Relaxed structures from a DFT study of the etch step (*Ge)2(*GeCl)GeCl + HF(g) → (*Ge)2(*GeCl)GeF + HCl(g) (HF replacing Cl) on Ge(100)-(2×1), with one Cl on each dimer atom

They can include metastable forms, forms that only their symmetry keeps from distorting, and reference structures, such as a clean host or a free molecule. Many lattices were held, and may come from another functional. Learned potentials proposed many of the starting structures, and made any amorphous part.

A slab (8 Cl, 1 F, 56 Ge and 17 H atoms), relaxed in r2SCAN+rVV10 with the first 32 atoms held:
82
Lattice="11.3135 0 0 0 11.3135 0 0 0 27.5" pbc="T T F"
H 3.676 0.848 6.005
H 9.331 0.846 6
H 4.809 1.98 6.005
H 10.467 1.982 6
H 0.846 3.674 6
H 6.505 3.676 6.005
H 1.982 4.811 6
H 7.637 4.809 6.005
H 3.674 6.503 6
H 9.333 6.505 6.005
H 4.811 7.639 6
H 10.465 7.637 6.005
H 0.848 9.333 6.005
H 6.503 9.331 6
H 1.98 10.465 6.005
H 7.639 10.467 6
Ge 2.828 0 6.937
Ge 8.485 0 6.937
Ge 0 2.828 6.937
Ge 5.657 2.828 6.937
Ge 2.828 5.657 6.937
Ge 8.485 5.657 6.937
Ge 0 8.485 6.937
Ge 5.657 8.485 6.937
Ge 1.414 1.414 8.351
Ge 7.071 1.414 8.351
Ge 4.243 4.243 8.351
Ge 9.899 4.243 8.351
Ge 1.414 7.071 8.351
Ge 7.071 7.071 8.351
Ge 4.243 9.899 8.351
Ge 9.899 9.899 8.351
Ge 11.299 0.017 9.76
Ge 2.812 2.844 9.766
Ge 8.502 2.813 9.764
Ge 0.016 5.64 9.757
Ge 5.637 5.683 9.762
Ge 2.852 8.469 9.766
Ge 8.46 8.503 9.766
Ge 5.675 11.288 9.761
Ge 4.244 1.399 11.108
Ge 7.073 4.256 11.103
Ge 9.893 7.068 11.103
Ge 1.425 9.906 11.109
Ge 9.895 1.406 11.239
Ge 1.418 4.253 11.239
Ge 4.263 7.091 11.26
Ge 7.047 9.883 11.26
Ge 5.664 2.825 12.465
Ge 8.466 5.68 12.502
Ge 0.001 8.485 12.465
Ge 2.851 11.294 12.515
Ge -0.001 2.831 12.672
Ge 2.837 5.677 12.687
Ge 8.472 11.296 12.689
Ge 5.652 8.49 12.778
Ge 1.465 1.368 13.991
Ge 7.002 1.455 14.01
Ge 4.292 4.177 13.99
Ge 9.841 4.292 13.987
Ge 1.363 7.144 14.008
Ge 9.943 9.822 14.002
Ge 7.146 7.026 14.115
Ge 4.165 9.949 14.137
Ge 6.21 5.051 15.219
Ge 10.836 6.127 15.246
Ge 0.466 10.844 15.238
Ge 5.118 0.574 15.304
Ge 3.321 2.332 15.258
Ge 8.005 3.3 15.262
Ge 9.096 7.934 15.32
Ge 2.204 9.036 15.327
F 5.745 5.37 16.91
Cl 5.594 8.339 16.871
H 5.544 7.055 17.09
Cl 11.25 0.161 17.23
Cl 0.039 5.512 17.246
Cl 2.834 2.911 17.275
Cl 8.509 2.853 17.307
Cl 5.66 0.3 17.374
Cl 2.28 8.527 17.42
Cl 8.948 8.463 17.403

A slab (8 Cl, 1 F, 56 Ge and 17 H atoms), relaxed in r2SCAN+rVV10 with the first 32 atoms held:
82
Lattice="11.3135 0 0 0 11.3135 0 0 0 27.5" pbc="T T F"
H 3.676 0.848 6.005
H 9.331 0.846 6
H 4.809 1.98 6.005
H 10.467 1.982 6
H 0.846 3.674 6
H 6.505 3.676 6.005
H 1.982 4.811 6
H 7.637 4.809 6.005
H 3.674 6.503 6
H 9.333 6.505 6.005
H 4.811 7.639 6
H 10.465 7.637 6.005
H 0.848 9.333 6.005
H 6.503 9.331 6
H 1.98 10.465 6.005
H 7.639 10.467 6
Ge 2.828 0 6.937
Ge 8.485 0 6.937
Ge 0 2.828 6.937
Ge 5.657 2.828 6.937
Ge 2.828 5.657 6.937
Ge 8.485 5.657 6.937
Ge 0 8.485 6.937
Ge 5.657 8.485 6.937
Ge 1.414 1.414 8.351
Ge 7.071 1.414 8.351
Ge 4.243 4.243 8.351
Ge 9.899 4.243 8.351
Ge 1.414 7.071 8.351
Ge 7.071 7.071 8.351
Ge 4.243 9.899 8.351
Ge 9.899 9.899 8.351
Ge 11.291 0.022 9.763
Ge 2.814 2.848 9.764
Ge 8.502 2.811 9.761
Ge 0.025 5.637 9.758
Ge 5.631 5.682 9.766
Ge 2.845 8.468 9.767
Ge 8.465 8.5 9.764
Ge 5.677 11.289 9.758
Ge 4.244 1.405 11.1
Ge 7.067 4.244 11.101
Ge 9.906 7.067 11.099
Ge 1.41 9.902 11.106
Ge 7.053 9.883 11.25
Ge 9.895 1.418 11.251
Ge 1.432 4.261 11.251
Ge 4.238 7.075 11.263
Ge 2.829 -0.001 12.486
Ge 5.657 2.821 12.476
Ge 8.489 5.655 12.474
Ge 11.311 8.483 12.486
Ge 0.013 2.846 12.686
Ge 2.83 5.675 12.74
Ge 5.639 8.483 12.738
Ge 8.467 11.302 12.686
Ge 1.471 1.373 14.005
Ge 7.004 1.453 14.015
Ge 4.317 4.174 14.027
Ge 9.861 4.312 14.012
Ge 7.136 6.994 14.026
Ge 9.936 9.84 14.004
Ge 1.35 7.163 14.062
Ge 4.151 9.963 14.062
Ge 6.252 5.058 15.242
Ge 5.126 0.527 15.292
Ge 3.344 2.311 15.278
Ge 8.021 3.295 15.255
Ge 10.786 6.188 15.292
Ge 8.998 7.967 15.277
Ge 2.238 9.076 15.327
Ge 0.464 10.845 15.25
F 4.219 7.109 15.531
H 4.499 6.822 16.392
Cl 11.193 0.114 17.243
Cl 5.652 0.023 17.323
Cl 8.52 2.798 17.292
Cl 2.809 2.859 17.297
Cl 11.285 5.661 17.324
Cl 8.444 8.498 17.295
Cl 5.8 5.505 17.354
Cl 2.557 8.75 17.446

A slab (8 Cl, 1 F, 56 Ge and 17 H atoms), relaxed in r2SCAN+rVV10 with the first 32 atoms held:
82
Lattice="11.3135 0 0 0 11.3135 0 0 0 27.5" pbc="T T F"
H 3.676 0.848 6.005
H 9.331 0.846 6
H 4.809 1.98 6.005
H 10.467 1.982 6
H 0.846 3.674 6
H 6.505 3.676 6.005
H 1.982 4.811 6
H 7.637 4.809 6.005
H 3.674 6.503 6
H 9.333 6.505 6.005
H 4.811 7.639 6
H 10.465 7.637 6.005
H 0.848 9.333 6.005
H 6.503 9.331 6
H 1.98 10.465 6.005
H 7.639 10.467 6
Ge 2.828 0 6.937
Ge 8.485 0 6.937
Ge 0 2.828 6.937
Ge 5.657 2.828 6.937
Ge 2.828 5.657 6.937
Ge 8.485 5.657 6.937
Ge 0 8.485 6.937
Ge 5.657 8.485 6.937
Ge 1.414 1.414 8.351
Ge 7.071 1.414 8.351
Ge 4.243 4.243 8.351
Ge 9.899 4.243 8.351
Ge 1.414 7.071 8.351
Ge 7.071 7.071 8.351
Ge 4.243 9.899 8.351
Ge 9.899 9.899 8.351
Ge 11.291 0.026 9.761
Ge 2.805 2.849 9.761
Ge 8.502 2.814 9.767
Ge 0.019 5.634 9.761
Ge 5.641 5.676 9.764
Ge 2.851 8.467 9.764
Ge 8.471 8.497 9.765
Ge 5.679 11.289 9.76
Ge 4.24 1.411 11.09
Ge 7.074 4.248 11.114
Ge 9.902 7.062 11.11
Ge 1.416 9.906 11.095
Ge 9.899 1.422 11.257
Ge 1.407 4.239 11.254
Ge 4.247 7.069 11.254
Ge 7.076 9.893 11.25
Ge 2.828 0.005 12.478
Ge 5.648 2.822 12.47
Ge 8.492 5.655 12.511
Ge 0.007 8.491 12.467
Ge 11.304 2.838 12.73
Ge 2.82 5.66 12.702
Ge 5.664 8.48 12.717
Ge 8.488 11.31 12.704
Ge 1.47 1.348 14.029
Ge 7.002 1.469 14.006
Ge 4.283 4.167 14.012
Ge 1.345 7.136 14.014
Ge 9.966 9.831 14.013
Ge 4.183 9.962 14.019
Ge 9.839 4.316 14.079
Ge 7.145 7.015 14.06
Ge 5.136 0.517 15.279
Ge 3.348 2.293 15.283
Ge 7.956 3.312 15.295
Ge 6.166 5.106 15.252
Ge 10.819 6.194 15.327
Ge 9.02 7.99 15.319
Ge 2.313 9.001 15.271
Ge 0.525 10.78 15.279
Cl 8.432 8.793 17.236
Cl 8.437 2.573 17.262
Cl 2.858 2.796 17.322
Cl 0.267 5.646 17.264
Cl 5.528 5.64 17.285
F 8.501 5.697 17.288
Cl 2.846 8.496 17.3
Cl 0.035 11.298 17.314
Cl 5.611 11.31 17.316
H 7.631 5.791 17.633

A slab (8 Cl, 1 F, 56 Ge and 17 H atoms), relaxed in r2SCAN+rVV10 with the first 32 atoms held:
82
Lattice="11.3135 0 0 0 11.3135 0 0 0 27.5" pbc="T T F"
H 3.676 0.848 6.005
H 9.331 0.846 6
H 4.809 1.98 6.005
H 10.467 1.982 6
H 0.846 3.674 6
H 6.505 3.676 6.005
H 1.982 4.811 6
H 7.637 4.809 6.005
H 3.674 6.503 6
H 9.333 6.505 6.005
H 4.811 7.639 6
H 10.465 7.637 6.005
H 0.848 9.333 6.005
H 6.503 9.331 6
H 1.98 10.465 6.005
H 7.639 10.467 6
Ge 2.828 0 6.937
Ge 8.485 0 6.937
Ge 0 2.828 6.937
Ge 5.657 2.828 6.937
Ge 2.828 5.657 6.937
Ge 8.485 5.657 6.937
Ge 0 8.485 6.937
Ge 5.657 8.485 6.937
Ge 1.414 1.414 8.351
Ge 7.071 1.414 8.351
Ge 4.243 4.243 8.351
Ge 9.899 4.243 8.351
Ge 1.414 7.071 8.351
Ge 7.071 7.071 8.351
Ge 4.243 9.899 8.351
Ge 9.899 9.899 8.351
Ge 11.293 0.02 9.76
Ge 2.812 2.844 9.763
Ge 8.505 2.808 9.763
Ge 0.021 5.634 9.761
Ge 5.637 5.676 9.761
Ge 2.846 8.467 9.763
Ge 8.468 8.501 9.763
Ge 5.678 11.292 9.761
Ge 4.243 1.408 11.104
Ge 7.07 4.241 11.101
Ge 9.901 7.065 11.103
Ge 1.411 9.899 11.102
Ge 1.415 4.237 11.249
Ge 4.241 7.069 11.249
Ge 9.899 1.411 11.252
Ge 7.071 9.896 11.251
Ge 5.659 2.824 12.478
Ge 8.486 5.652 12.482
Ge 11.311 8.483 12.479
Ge 2.827 11.31 12.483
Ge 0 2.825 12.71
Ge 2.825 5.656 12.703
Ge 5.655 8.482 12.708
Ge 8.486 11.308 12.71
Ge 1.471 1.347 14.03
Ge 7.009 1.471 14.026
Ge 4.302 4.178 14.017
Ge 9.841 4.304 14.03
Ge 7.134 7.008 14.024
Ge 1.349 7.131 14.02
Ge 9.961 9.831 14.03
Ge 4.179 9.956 14.026
Ge 5.134 0.517 15.282
Ge 3.352 2.305 15.275
Ge 7.967 3.343 15.281
Ge 6.182 5.124 15.266
Ge 10.797 6.176 15.29
Ge 9.006 7.958 15.289
Ge 2.312 8.993 15.285
Ge 0.526 10.78 15.288
Cl 0.009 -0.001 17.311
Cl 5.647 -0.001 17.31
Cl 2.838 2.848 17.307
Cl 8.466 2.834 17.313
Cl 0.044 5.656 17.299
Cl 5.667 5.653 17.301
Cl 2.842 8.436 17.293
Cl 8.469 8.488 17.307
H 3.428 5.24 18.398
F 2.942 5.635 19.08

A slab (7 Cl, 1 F, 56 Ge and 16 H atoms), relaxed in r2SCAN+rVV10 with the first 32 atoms held:
80
Lattice="11.3135 0 0 0 11.3135 0 0 0 27.5" pbc="T T F"
H 3.676 0.848 6.005
H 9.331 0.846 6
H 4.809 1.98 6.005
H 10.467 1.982 6
H 0.846 3.674 6
H 6.505 3.676 6.005
H 1.982 4.811 6
H 7.637 4.809 6.005
H 3.674 6.503 6
H 9.333 6.505 6.005
H 4.811 7.639 6
H 10.465 7.637 6.005
H 0.848 9.333 6.005
H 6.503 9.331 6
H 1.98 10.465 6.005
H 7.639 10.467 6
Ge 2.828 0 6.937
Ge 8.485 0 6.937
Ge 0 2.828 6.937
Ge 5.657 2.828 6.937
Ge 2.828 5.657 6.937
Ge 8.485 5.657 6.937
Ge 0 8.485 6.937
Ge 5.657 8.485 6.937
Ge 1.414 1.414 8.351
Ge 7.071 1.414 8.351
Ge 4.243 4.243 8.351
Ge 9.899 4.243 8.351
Ge 1.414 7.071 8.351
Ge 7.071 7.071 8.351
Ge 4.243 9.899 8.351
Ge 9.899 9.899 8.351
Ge 11.294 0.019 9.761
Ge 2.812 2.845 9.763
Ge 8.505 2.809 9.764
Ge 0.021 5.635 9.762
Ge 5.637 5.677 9.762
Ge 2.846 8.467 9.764
Ge 8.469 8.501 9.764
Ge 5.677 11.294 9.761
Ge 4.242 1.411 11.106
Ge 7.07 4.242 11.103
Ge 9.902 7.068 11.106
Ge 1.412 9.899 11.105
Ge 7.074 9.899 11.249
Ge 9.899 1.41 11.252
Ge 1.414 4.239 11.251
Ge 4.241 7.071 11.251
Ge 5.658 2.827 12.483
Ge 8.486 5.652 12.485
Ge 0 8.485 12.485
Ge 2.826 11.312 12.485
Ge 0.001 2.823 12.71
Ge 2.826 5.655 12.708
Ge 5.658 8.487 12.705
Ge 8.488 11.309 12.712
Ge 1.475 1.349 14.037
Ge 7.01 1.471 14.028
Ge 4.302 4.182 14.027
Ge 9.841 4.298 14.03
Ge 7.138 7.021 14.025
Ge 1.351 7.129 14.027
Ge 9.97 9.841 14.035
Ge 4.183 9.959 14.025
Ge 5.135 0.517 15.284
Ge 3.354 2.308 15.284
Ge 7.972 3.338 15.289
Ge 6.196 5.129 15.257
Ge 10.79 6.176 15.287
Ge 9.011 7.966 15.283
Ge 2.317 8.996 15.284
Ge 0.533 10.784 15.299
F 5.768 5.553 16.895
Cl 8.486 2.813 17.316
Cl 2.854 2.859 17.307
Cl 11.299 5.663 17.317
Cl 2.856 8.447 17.296
Cl 8.473 8.467 17.308
Cl 0.019 11.299 17.328
Cl 5.653 11.294 17.306
